Relaxed structures from a DFT study of Ru at the Σ5 (001) twist grain boundary in fcc Rh

They can include metastable forms and reference structures, such as a clean host or a free molecule. Learned potentials proposed many of the starting structures, and made any amorphous part.

A periodic cell (Rh149Ru), relaxed in r2SCAN with the first 20 atoms held:
150
Lattice="6.0093 6.0093 0 -6.0093 6.0093 0 -1.7949 2.9904 29.013" pbc="T T T"
Rh 1.199 3.612 0.053
Rh 1.199 9.621 0.053
Rh -1.803 6.61 1.849
Rh 4.206 6.611 1.849
Rh 0.623 1.818 2.097
Rh -0.586 4.186 2.097
Rh -4.228 5.393 2.096
Rh 1.781 5.392 2.096
Rh 0.623 7.827 2.097
Rh -3.02 9.035 2.098
Rh 2.989 9.035 2.098
Rh -0.586 10.195 2.097
Rh -1.814 4.178 28.816
Rh -4.18 5.386 28.814
Rh -3.021 7.82 28.818
Rh 2.988 7.82 28.818
Rh -5.389 9.029 28.817
Rh 0.62 9.029 28.817
Rh -1.814 10.187 28.816
Rh -4.18 11.394 28.814
Rh -1.206 2.391 3.914
Rh -2.401 4.821 3.916
Rh 3.609 4.821 3.917
Rh -0.013 6.011 3.917
Rh -3.595 7.206 3.916
Rh 2.414 7.206 3.916
Rh -1.206 8.4 3.914
Rh -0.013 12.021 3.917
Rh 1.203 3.606 3.954
Rh 1.203 9.615 3.954
Rh 0.6 1.794 5.829
Rh -0.609 4.207 5.828
Rh -4.204 5.415 5.833
Rh 1.805 5.415 5.833
Rh -1.803 6.608 5.829
Rh 4.207 6.608 5.829
Rh 0.6 7.803 5.828
Rh -2.997 9.011 5.828
Rh 3.012 9.011 5.828
Rh -0.608 10.217 5.828
Rh -1.196 2.402 7.726
Rh 1.196 3.605 7.733
Rh -2.41 4.801 7.729
Rh 0 6.008 7.729
Rh -3.599 7.216 7.73
Rh 2.41 7.215 7.73
Rh -1.196 8.411 7.726
Rh 1.195 9.614 7.733
Rh -2.411 10.81 7.729
Rh 0 12.017 7.73
Rh -0.6 4.212 9.631
Rh -4.207 5.407 9.63
Rh 1.802 5.407 9.631
Rh -1.805 6.601 9.626
Rh 4.203 6.6 9.626
Rh -5.402 7.808 9.631
Rh 0.608 7.808 9.632
Rh -3.013 9.015 9.632
Rh 2.997 9.014 9.631
Rh -0.6 10.221 9.632
Rh -1.203 2.399 11.505
Rh 1.205 3.616 11.547
Rh -2.413 4.809 11.541
Rh 0.013 6.005 11.544
Rh -3.611 7.192 11.541
Rh 2.4 7.195 11.544
Rh -1.205 8.41 11.506
Rh 1.205 9.624 11.544
Rh -2.415 10.819 11.546
Rh 0.011 12.014 11.544
Rh -0.623 4.189 13.361
Rh -1.783 6.622 13.363
Rh 4.228 6.626 13.365
Rh -5.424 7.83 13.363
Rh 0.584 7.835 13.363
Rh -2.99 8.985 13.362
Rh 3.022 8.992 13.36
Rh -0.623 10.198 13.364
Rh -4.204 5.399 13.598
Rh 1.804 5.406 13.608
Rh -1.185 2.402 15.43
Rh -1.198 8.405 15.411
Rh 0.024 4.82 15.658
Rh -2.415 5.982 15.657
Rh -4.779 7.196 15.659
Rh 1.233 7.19 15.652
Rh -3.621 9.629 15.661
Rh 2.385 9.627 15.653
Rh 0.02 10.837 15.656
Rh -2.413 11.992 15.658
Rh -1.779 4.182 17.469
Rh -4.204 5.403 17.509
Rh 1.804 5.389 17.512
Rh -0.597 6.621 17.47
Rh -3 7.813 17.475
Rh 3.022 7.813 17.471
Ru -5.413 9.013 17.451
Rh 0.595 9.006 17.472
Rh -1.792 10.194 17.472
Rh -0.594 12.648 17.469
Rh -1.185 2.402 19.378
Rh -0.001 4.792 19.377
Rh -2.39 6.006 19.383
Rh -4.809 7.221 19.378
Rh 1.205 7.213 19.386
Rh -1.197 8.408 19.387
Rh -3.612 9.597 19.373
Rh 2.413 9.603 19.383
Rh -0.005 10.813 19.384
Rh -2.391 12.016 19.382
Rh -1.802 4.2 21.28
Rh -4.199 5.399 21.29
Rh 1.807 5.402 21.282
Rh -0.592 6.609 21.289
Rh -3.001 7.802 21.279
Rh 3.006 7.798 21.285
Rh -5.405 9.013 21.286
Rh 0.605 9.014 21.282
Rh -1.799 10.213 21.285
Rh -0.589 12.615 21.284
Rh 0.01 4.801 23.184
Rh -2.398 5.998 23.185
Rh -4.802 7.211 23.184
Rh 1.205 7.211 23.186
Rh -7.213 8.406 23.18
Rh -1.204 8.408 23.182
Rh -3.601 9.609 23.181
Rh 2.409 9.607 23.183
Rh 0.012 10.811 23.187
Rh -2.398 12.007 23.184
Rh -1.789 4.202 25.084
Rh -4.205 5.41 25.083
Rh -0.597 6.604 25.08
Rh -2.998 7.799 25.082
Rh 3.012 7.799 25.081
Rh -5.412 9.005 25.084
Rh 0.598 9.005 25.086
Rh -1.79 10.21 25.083
Rh -4.204 11.419 25.084
Rh -0.598 12.614 25.082
Rh 0.001 4.814 26.998
Rh -2.387 6.007 26.997
Rh -4.816 7.2 26.997
Rh 1.194 7.2 26.998
Rh -7.204 8.393 26.999
Rh -1.194 8.392 26.999
Rh -3.601 9.608 26.959
Rh 2.408 9.608 26.96
Rh 0.001 10.824 26.999
Rh -2.387 12.016 26.997

A periodic cell (Rh149Ru), relaxed in r2SCAN with the first 20 atoms held:
150
Lattice="6.0093 6.0093 0 -6.0093 6.0093 0 -1.7949 2.9904 29.013" pbc="T T T"
Rh 1.199 3.612 0.053
Rh 1.199 9.621 0.053
Rh -1.803 6.61 1.849
Rh 4.206 6.611 1.849
Rh 0.623 1.818 2.097
Rh -0.586 4.186 2.097
Rh -4.228 5.393 2.096
Rh 1.781 5.392 2.096
Rh 0.623 7.827 2.097
Rh -3.02 9.035 2.098
Rh 2.989 9.035 2.098
Rh -0.586 10.195 2.097
Rh -1.814 4.178 28.816
Rh -4.18 5.386 28.814
Rh -3.021 7.82 28.818
Rh 2.988 7.82 28.818
Rh -5.389 9.029 28.817
Rh 0.62 9.029 28.817
Rh -1.814 10.187 28.816
Rh -4.18 11.394 28.814
Rh -1.206 2.391 3.912
Rh -2.4 4.822 3.917
Rh 3.609 4.822 3.916
Rh -0.012 6.012 3.916
Rh -3.595 7.206 3.916
Rh 2.414 7.207 3.917
Rh -1.206 8.401 3.914
Rh -0.014 12.021 3.917
Rh 1.203 3.605 3.955
Rh 1.203 9.616 3.954
Rh 0.601 1.797 5.828
Rh -0.61 4.209 5.827
Rh -4.204 5.416 5.834
Rh 1.805 5.416 5.834
Rh -1.803 6.61 5.83
Rh 4.208 6.609 5.828
Rh 0.6 7.804 5.829
Rh -2.997 9.013 5.828
Rh 3.011 9.011 5.827
Rh -0.608 10.218 5.829
Rh -1.195 2.404 7.727
Rh 1.192 3.609 7.73
Rh -2.412 4.799 7.726
Rh -0.001 6.011 7.731
Rh -3.598 7.219 7.732
Rh 2.414 7.216 7.727
Rh -1.195 8.414 7.72
Rh 1.194 9.615 7.734
Rh -2.409 10.811 7.731
Rh 0.002 12.022 7.727
Rh -0.599 4.218 9.629
Rh -4.207 5.411 9.629
Rh 1.802 5.411 9.629
Rh -1.801 6.617 9.634
Rh 4.204 6.601 9.624
Rh -5.398 7.811 9.63
Rh 0.596 7.816 9.64
Rh -3 9.013 9.64
Rh 2.994 9.018 9.63
Rh -0.603 10.212 9.639
Rh -1.203 2.405 11.499
Rh 1.205 3.618 11.541
Rh -2.413 4.812 11.538
Rh 0.006 6.027 11.541
Rh -3.591 7.205 11.54
Rh 2.401 7.2 11.538
Ru -1.203 8.414 11.531
Rh 1.188 9.623 11.543
Rh -2.408 10.806 11.54
Rh 0.011 12.019 11.539
Rh -0.619 4.192 13.356
Rh -1.782 6.619 13.357
Rh 4.223 6.629 13.356
Rh -5.425 7.834 13.356
Rh 0.594 7.838 13.357
Rh -2.996 8.993 13.354
Rh 3.023 8.997 13.353
Rh -0.624 10.211 13.357
Rh -4.206 5.409 13.602
Rh 1.804 5.408 13.602
Rh -1.197 2.395 15.406
Rh -1.197 8.404 15.406
Rh -4.778 7.186 15.646
Rh 2.383 9.62 15.649
Rh -2.412 11.984 15.65
Rh 0.02 4.822 15.652
Rh -2.414 5.981 15.657
Rh 1.226 7.184 15.653
Rh -3.62 9.622 15.657
Rh 0.022 10.825 15.659
Rh -1.796 4.182 17.468
Rh -4.201 5.399 17.509
Rh 1.808 5.399 17.509
Rh -0.6 6.614 17.471
Rh -2.987 7.808 17.471
Rh 3.024 7.806 17.468
Rh -5.416 9.001 17.469
Rh 0.595 8.998 17.472
Rh -1.793 10.192 17.471
Rh -0.598 12.624 17.467
Rh -1.195 2.394 19.386
Rh -0.005 4.797 19.384
Rh -2.391 6.002 19.384
Rh -4.805 7.209 19.385
Rh 1.206 7.208 19.386
Rh -1.195 8.403 19.388
Rh -3.599 9.599 19.384
Rh 2.412 9.597 19.384
Rh -0.003 10.807 19.384
Rh -2.39 12.012 19.384
Rh -1.803 4.198 21.282
Rh -4.201 5.4 21.285
Rh 1.808 5.4 21.285
Rh -0.59 6.601 21.287
Rh -2.999 7.797 21.282
Rh 3.01 7.797 21.282
Rh -5.404 9.01 21.282
Rh 0.605 9.011 21.282
Rh -1.803 10.207 21.282
Rh -0.59 12.611 21.287
Rh 0.01 4.799 23.186
Rh -2.398 5.995 23.186
Rh -4.803 7.209 23.186
Rh 1.206 7.209 23.186
Rh -7.212 8.404 23.181
Rh -1.203 8.404 23.181
Rh -3.601 9.606 23.183
Rh 2.409 9.606 23.183
Rh 0.01 10.808 23.186
Rh -2.398 12.005 23.186
Rh -1.789 4.2 25.084
Rh -4.204 5.408 25.084
Rh -0.598 6.602 25.082
Rh -2.998 7.797 25.082
Rh 3.011 7.797 25.083
Rh -5.412 9.003 25.084
Rh 0.597 9.003 25.084
Rh -1.789 10.209 25.084
Rh -4.204 11.417 25.084
Rh -0.598 12.612 25.082
Rh 0.001 4.813 26.998
Rh -2.387 6.006 26.997
Rh -4.816 7.2 26.998
Rh 1.193 7.199 26.998
Rh -7.203 8.392 26.999
Rh -1.194 8.392 26.999
Rh -3.601 9.607 26.96
Rh 2.408 9.607 26.96
Rh 0.001 10.823 26.998
Rh -2.387 12.015 26.997

A periodic cell (Rh149Ru), relaxed in r2SCAN with the first 20 atoms held:
150
Lattice="6.0093 6.0093 0 -6.0093 6.0093 0 -1.7949 2.9904 29.013" pbc="T T T"
Rh 1.199 3.612 0.053
Rh 1.199 9.621 0.053
Rh -1.803 6.61 1.849
Rh 4.206 6.611 1.849
Rh 0.623 1.818 2.097
Rh -0.586 4.186 2.097
Rh -4.228 5.393 2.096
Rh 1.781 5.392 2.096
Rh 0.623 7.827 2.097
Rh -3.02 9.035 2.098
Rh 2.989 9.035 2.098
Rh -0.586 10.195 2.097
Rh -1.814 4.178 28.816
Rh -4.18 5.386 28.814
Rh -3.021 7.82 28.818
Rh 2.988 7.82 28.818
Rh -5.389 9.029 28.817
Rh 0.62 9.029 28.817
Rh -1.814 10.187 28.816
Rh -4.18 11.394 28.814
Rh -1.206 2.391 3.913
Rh -2.4 4.822 3.916
Rh 3.609 4.822 3.916
Rh -0.012 6.012 3.916
Rh -3.595 7.206 3.916
Rh 2.414 7.207 3.916
Rh -1.206 8.401 3.914
Rh -0.013 12.021 3.916
Rh 1.203 3.606 3.954
Rh 1.203 9.616 3.954
Rh 0.6 1.795 5.828
Rh -0.608 4.209 5.827
Rh -4.204 5.416 5.833
Rh 1.805 5.416 5.833
Rh -1.802 6.61 5.829
Rh 4.206 6.61 5.828
Rh 0.6 7.805 5.828
Rh -2.998 9.012 5.827
Rh 3.012 9.012 5.827
Rh -0.609 10.218 5.828
Rh -1.196 2.404 7.725
Rh 1.195 3.606 7.733
Rh -2.41 4.802 7.729
Rh 0 6.01 7.729
Rh -3.6 7.217 7.729
Rh 2.411 7.219 7.73
Rh -1.196 8.414 7.725
Rh 1.196 9.617 7.732
Rh -2.411 10.812 7.728
Rh -0.001 12.02 7.73
Rh -0.6 4.216 9.631
Rh -4.207 5.411 9.63
Rh 1.802 5.411 9.63
Rh -1.806 6.603 9.624
Rh 4.204 6.604 9.626
Rh -5.401 7.811 9.631
Rh 0.609 7.811 9.629
Rh -3.014 9.019 9.63
Rh 2.996 9.018 9.631
Rh -0.599 10.226 9.629
Rh -1.204 2.405 11.504
Rh 1.204 3.622 11.544
Rh -2.416 4.812 11.541
Rh 0.012 6.011 11.544
Rh -3.607 7.199 11.543
Rh 2.402 7.197 11.541
Rh -1.204 8.414 11.495
Rh 1.203 9.629 11.546
Rh -2.414 10.821 11.543
Rh 0.014 12.019 11.542
Rh -0.624 4.195 13.36
Rh -1.776 6.641 13.366
Rh 4.227 6.626 13.36
Rh -5.423 7.837 13.36
Rh 0.572 7.844 13.368
Rh -2.976 8.987 13.364
Rh 3.02 8.993 13.357
Rh -0.63 10.19 13.366
Rh -4.206 5.408 13.608
Rh 1.803 5.408 13.608
Rh -1.197 2.395 15.406
Ru -1.196 8.404 15.467
Rh -4.779 7.19 15.646
Rh 2.385 9.617 15.65
Rh 0.017 4.82 15.653
Rh -2.412 5.988 15.656
Rh 1.219 7.186 15.653
Rh -3.613 9.621 15.655
Rh 0.02 10.819 15.658
Rh -2.409 11.987 15.651
Rh -1.795 4.184 17.471
Rh -4.201 5.399 17.51
Rh 1.808 5.399 17.51
Rh -0.602 6.622 17.459
Rh -2.978 7.809 17.459
Rh 3.022 7.807 17.471
Rh -5.414 9 17.472
Rh 0.586 8.998 17.46
Rh -1.791 10.185 17.459
Rh -0.598 12.623 17.47
Rh -1.195 2.394 19.386
Rh -0.002 4.794 19.387
Rh -2.39 6.003 19.384
Rh -4.807 7.208 19.389
Rh 1.205 7.209 19.386
Rh -1.195 8.404 19.39
Rh -3.598 9.598 19.384
Rh 2.414 9.599 19.387
Rh -0.004 10.807 19.384
Rh -2.392 12.015 19.387
Rh -1.799 4.2 21.284
Rh -4.201 5.4 21.285
Rh 1.808 5.4 21.284
Rh -0.589 6.603 21.286
Rh -2.998 7.796 21.282
Rh 3.009 7.801 21.284
Rh -5.403 9.007 21.284
Rh 0.604 9.012 21.282
Rh -1.804 10.207 21.282
Rh -0.593 12.61 21.289
Rh 0.01 4.799 23.185
Rh -2.398 5.996 23.186
Rh -4.803 7.209 23.185
Rh 1.206 7.209 23.186
Rh -7.212 8.404 23.183
Rh -1.203 8.404 23.182
Rh -3.6 9.606 23.183
Rh 2.408 9.605 23.182
Rh 0.01 10.808 23.186
Rh -2.397 12.005 23.185
Rh -1.789 4.2 25.085
Rh -4.204 5.408 25.084
Rh -0.597 6.602 25.082
Rh -2.998 7.797 25.083
Rh 3.011 7.797 25.083
Rh -5.412 9.004 25.085
Rh 0.598 9.004 25.085
Rh -1.789 10.209 25.085
Rh -4.204 11.418 25.084
Rh -0.597 12.612 25.082
Rh 0.001 4.814 26.999
Rh -2.387 6.006 26.997
Rh -4.816 7.2 26.998
Rh 1.193 7.199 26.998
Rh -7.203 8.392 26.999
Rh -1.194 8.392 26.999
Rh -3.601 9.607 26.96
Rh 2.408 9.607 26.96
Rh 0.002 10.823 26.998
Rh -2.386 12.015 26.998

A periodic cell (Rh149Ru), relaxed in r2SCAN with the first 20 atoms held:
150
Lattice="6.0093 6.0093 0 -6.0093 6.0093 0 -1.7949 2.9904 29.013" pbc="T T T"
Rh 1.199 3.612 0.053
Rh 1.199 9.621 0.053
Rh -1.803 6.61 1.849
Rh 4.206 6.611 1.849
Rh 0.623 1.818 2.097
Rh -0.586 4.186 2.097
Rh -4.228 5.393 2.096
Rh 1.781 5.392 2.096
Rh 0.623 7.827 2.097
Rh -3.02 9.035 2.098
Rh 2.989 9.035 2.098
Rh -0.586 10.195 2.097
Rh -1.814 4.178 28.816
Rh -4.18 5.386 28.814
Rh -3.021 7.82 28.818
Rh 2.988 7.82 28.818
Rh -5.389 9.029 28.817
Rh 0.62 9.029 28.817
Rh -1.814 10.187 28.816
Rh -4.18 11.394 28.814
Rh -1.208 2.392 3.914
Rh -2.403 4.822 3.916
Rh 3.606 4.823 3.917
Rh -0.015 6.013 3.916
Rh -3.598 7.207 3.916
Rh 2.411 7.207 3.917
Rh -1.208 8.402 3.914
Rh -0.015 12.022 3.916
Rh 1.201 3.607 3.955
Rh 1.201 9.617 3.954
Rh 0.595 1.797 5.828
Rh -0.613 4.21 5.828
Rh -4.209 5.418 5.833
Rh 1.8 5.418 5.834
Rh -1.807 6.612 5.829
Rh 4.202 6.612 5.829
Rh 0.595 7.807 5.828
Rh -3.002 9.014 5.828
Rh 3.007 9.014 5.828
Rh -0.613 10.22 5.828
Rh -1.203 2.406 7.726
Rh 1.189 3.609 7.733
Rh -2.417 4.806 7.728
Rh -0.007 6.013 7.73
Rh -3.606 7.22 7.73
Rh 2.401 7.221 7.731
Rh -1.202 8.416 7.726
Rh 1.188 9.62 7.734
Rh -2.417 10.815 7.729
Rh -0.007 12.022 7.73
Rh -0.609 4.22 9.63
Rh -4.217 5.413 9.629
Rh 1.793 5.413 9.631
Rh -1.815 6.609 9.627
Rh 4.195 6.607 9.625
Rh -5.409 7.815 9.631
Rh 0.599 7.815 9.631
Rh -3.021 9.021 9.633
Rh 2.987 9.022 9.63
Rh -0.61 10.227 9.632
Rh -1.215 2.411 11.499
Rh 1.196 3.623 11.546
Rh -2.425 4.819 11.541
Rh 0.001 6.015 11.544
Rh -3.62 7.203 11.542
Rh 2.388 7.202 11.54
Rh -1.217 8.42 11.51
Rh 1.194 9.632 11.546
Rh -2.428 10.824 11.546
Rh 0 12.021 11.54
Rh -0.638 4.199 13.362
Rh -1.797 6.633 13.357
Rh 4.216 6.636 13.356
Rh -5.444 7.838 13.356
Rh 0.573 7.841 13.367
Rh -3.02 9.01 13.398
Rh 3.011 8.995 13.357
Rh -0.635 10.211 13.363
Rh -4.215 5.413 13.603
Rh 1.796 5.41 13.614
Rh -1.184 2.398 15.406
Rh -1.209 8.407 15.407
Rh -2.398 5.967 15.647
Rh -4.759 7.191 15.639
Rh 1.246 7.181 15.644
Rh -2.403 11.965 15.644
Rh 0.053 4.807 15.651
Ru -3.593 9.616 15.69
Rh 2.396 9.617 15.656
Rh 0.036 10.821 15.653
Rh -1.779 4.176 17.468
Rh -4.188 5.399 17.508
Rh 1.825 5.389 17.5
Rh -0.585 6.606 17.471
Rh -2.974 7.805 17.46
Rh 3.035 7.801 17.47
Rh -5.39 8.997 17.453
Rh 0.605 8.996 17.472
Rh -1.793 10.18 17.455
Rh -0.586 12.619 17.467
Rh -1.188 2.387 19.389
Rh 0.007 4.791 19.382
Rh -2.377 5.992 19.388
Rh -4.793 7.204 19.385
Rh 1.214 7.21 19.389
Rh -1.184 8.399 19.386
Rh -3.587 9.593 19.389
Rh 2.422 9.594 19.382
Rh 0.012 10.807 19.388
Rh -2.379 12.009 19.382
Rh -1.792 4.191 21.284
Rh -4.188 5.398 21.288
Rh 1.816 5.395 21.282
Rh -0.581 6.598 21.285
Rh -2.99 7.794 21.281
Rh 3.015 7.792 21.284
Rh -5.395 9.006 21.28
Rh 0.612 9.01 21.283
Rh -1.794 10.205 21.28
Rh -0.581 12.607 21.285
Rh 0.017 4.797 23.186
Rh -2.392 5.993 23.184
Rh -4.797 7.207 23.186
Rh 1.214 7.206 23.184
Rh -7.205 8.402 23.18
Rh -1.196 8.401 23.181
Rh -3.594 9.603 23.183
Rh 2.415 9.603 23.184
Rh 0.017 10.805 23.184
Rh -2.391 12.002 23.186
Rh -1.785 4.199 25.084
Rh -4.2 5.406 25.084
Rh -0.593 6.601 25.081
Rh -2.993 7.795 25.082
Rh 3.016 7.795 25.083
Rh -5.407 9.001 25.084
Rh 0.602 9.001 25.084
Rh -1.785 10.207 25.084
Rh -4.2 11.416 25.084
Rh -0.593 12.61 25.082
Rh 0.003 4.813 26.998
Rh -2.385 6.005 26.997
Rh -4.814 7.199 26.998
Rh 1.196 7.199 26.998
Rh -7.201 8.392 26.999
Rh -1.192 8.391 26.999
Rh -3.599 9.606 26.959
Rh 2.411 9.606 26.96
Rh 0.004 10.821 26.998
Rh -2.384 12.015 26.997

A periodic cell (Rh149Ru), relaxed in r2SCAN with the first 20 atoms held:
150
Lattice="6.0093 6.0093 0 -6.0093 6.0093 0 -1.7949 2.9904 29.013" pbc="T T T"
Rh 1.199 3.612 0.053
Rh 1.199 9.621 0.053
Rh -1.803 6.61 1.849
Rh 4.206 6.611 1.849
Rh 0.623 1.818 2.097
Rh -0.586 4.186 2.097
Rh -4.228 5.393 2.096
Rh 1.781 5.392 2.096
Rh 0.623 7.827 2.097
Rh -3.02 9.035 2.098
Rh 2.989 9.035 2.098
Rh -0.586 10.195 2.097
Rh -1.814 4.178 28.816
Rh -4.18 5.386 28.814
Rh -3.021 7.82 28.818
Rh 2.988 7.82 28.818
Rh -5.389 9.029 28.817
Rh 0.62 9.029 28.817
Rh -1.814 10.187 28.816
Rh -4.18 11.394 28.814
Rh -1.205 2.394 3.914
Rh -2.4 4.824 3.916
Rh 3.61 4.824 3.917
Rh -0.012 6.014 3.917
Rh -3.594 7.209 3.916
Rh 2.415 7.208 3.916
Rh -1.205 8.403 3.914
Rh -0.011 12.024 3.917
Rh 1.204 3.609 3.955
Rh 1.204 9.618 3.954
Rh 0.602 1.8 5.828
Rh -0.607 4.214 5.828
Rh -4.202 5.421 5.833
Rh 1.807 5.421 5.834
Rh -1.801 6.614 5.829
Rh 4.209 6.615 5.829
Rh 0.601 7.809 5.829
Rh -2.996 9.017 5.828
Rh 3.014 9.016 5.827
Rh -0.607 10.223 5.828
Rh -1.193 2.411 7.726
Rh 1.198 3.614 7.733
Rh -2.408 4.809 7.729
Rh 0.002 6.016 7.729
Rh -3.596 7.225 7.73
Rh 2.413 7.225 7.73
Rh -1.194 8.421 7.727
Rh 1.198 9.623 7.732
Rh -2.408 10.821 7.73
Rh 0.004 12.026 7.73
Rh -0.597 4.224 9.632
Rh -4.205 5.42 9.629
Rh 1.804 5.42 9.631
Rh -1.802 6.612 9.625
Rh 4.207 6.614 9.626
Rh -5.399 7.821 9.632
Rh 0.613 7.82 9.63
Rh -3.01 9.027 9.631
Rh 3.002 9.027 9.632
Rh -0.596 10.234 9.629
Rh -1.198 2.418 11.51
Rh 1.207 3.633 11.549
Rh -2.409 4.824 11.542
Rh 0.015 6.018 11.543
Rh -3.606 7.21 11.539
Rh 2.406 7.209 11.543
Rh -1.197 8.426 11.499
Rh 1.211 9.64 11.544
Rh -2.41 10.834 11.54
Rh 0.015 12.029 11.544
Rh -0.607 4.226 13.4
Rh -1.782 6.646 13.356
Rh 4.23 6.64 13.366
Rh -5.416 7.849 13.363
Rh 0.591 7.851 13.362
Rh -2.979 9.004 13.353
Rh 3.027 9.006 13.355
Rh -0.62 10.213 13.359
Rh -4.202 5.417 13.603
Rh 1.806 5.414 13.614
Rh -1.195 2.409 15.407
Rh -1.196 8.392 15.405
Rh -2.408 5.958 15.643
Rh -4.789 7.171 15.646
Rh 1.217 7.154 15.644
Rh -3.647 9.613 15.644
Rh 2.375 9.609 15.646
Rh -2.418 11.971 15.648
Ru 0.015 4.79 15.693
Rh 0.015 10.818 15.659
Rh -1.796 4.17 17.459
Rh -4.201 5.387 17.508
Rh 1.797 5.384 17.5
Rh -0.601 6.59 17.451
Rh -2.992 7.795 17.467
Rh 3.014 7.794 17.472
Rh -5.429 8.999 17.457
Rh 0.586 8.984 17.469
Rh -1.801 10.181 17.469
Rh -0.603 12.613 17.471
Rh -1.2 2.383 19.387
Rh -0.009 4.787 19.389
Rh -2.396 5.993 19.382
Rh -4.804 7.193 19.39
Rh 1.199 7.199 19.385
Rh -1.203 8.397 19.389
Rh -3.602 9.586 19.382
Rh 2.401 9.585 19.389
Rh -0.008 10.796 19.382
Rh -2.39 12.004 19.387
Rh -1.806 4.189 21.281
Rh -4.204 5.387 21.288
Rh 1.803 5.392 21.283
Rh -0.595 6.593 21.285
Rh -3.003 7.789 21.281
Rh 3.006 7.789 21.281
Rh -5.407 9.002 21.28
Rh 0.598 9 21.284
Rh -1.809 10.202 21.284
Rh -0.59 12.604 21.288
Rh 0.008 4.792 23.186
Rh -2.401 5.989 23.187
Rh -4.807 7.203 23.185
Rh 1.204 7.202 23.186
Rh -7.216 8.398 23.181
Rh -1.205 8.397 23.18
Rh -3.604 9.599 23.183
Rh 2.405 9.601 23.181
Rh 0.007 10.802 23.187
Rh -2.401 11.997 23.184
Rh -1.791 4.195 25.084
Rh -4.206 5.405 25.084
Rh -0.6 6.598 25.082
Rh -3 7.793 25.083
Rh 3.009 7.793 25.082
Rh -5.413 8.999 25.084
Rh 0.596 8.999 25.085
Rh -1.791 10.204 25.084
Rh -4.206 11.413 25.084
Rh -0.6 12.608 25.082
Rh 0.001 4.811 26.997
Rh -2.388 6.004 26.997
Rh -4.818 7.197 26.998
Rh 1.193 7.197 26.998
Rh -7.205 8.39 26.999
Rh -1.194 8.39 27
Rh -3.602 9.604 26.96
Rh 2.407 9.605 26.96
Rh 0 10.82 26.998
Rh -2.388 12.013 26.998
